Relaxed crystal structures

Mg6PN3 (Ia-3), relaxed in r2SCAN:
{"group": "Ia-3", "cell": {"a": 10.473}, "sites": [["Mg", "48e", 0.1102, 0.1578, 0.6291], ["P", "8a", 0, 0, 0], ["N", "24d", 0.2702, 0, 0.25]]}

Mg6P3N (Ia-3), relaxed in r2SCAN:
{"group": "Ia-3", "cell": {"a": 11.492}, "sites": [["Mg", "48e", 0.0897, 0.1258, 0.6236], ["N", "8a", 0, 0, 0], ["P", "24d", 0.2771, 0, 0.25]]}

Mg6AsP3 (Ia-3), relaxed in r2SCAN:
{"group": "Ia-3", "cell": {"a": 12.097}, "sites": [["Mg", "48e", 0.1055, 0.1381, 0.6308], ["As", "8a", 0, 0, 0], ["P", "24d", 0.2734, 0, 0.25]]}

Mg6NiC3 (Ia-3), relaxed in r2SCAN:
{"group": "Ia-3", "cell": {"a": 10.767}, "sites": [["Mg", "48e", 0.1084, 0.155, 0.6389], ["Ni", "8a", 0, 0, 0], ["C", "24d", 0.2858, 0, 0.25]]}

Mg6ZnC3 (Ia-3), relaxed in r2SCAN:
{"group": "Ia-3", "cell": {"a": 10.897}, "sites": [["Mg", "48e", 0.1145, 0.1623, 0.6401], ["Zn", "8a", 0, 0, 0], ["C", "24d", 0.2822, 0, 0.25]]}
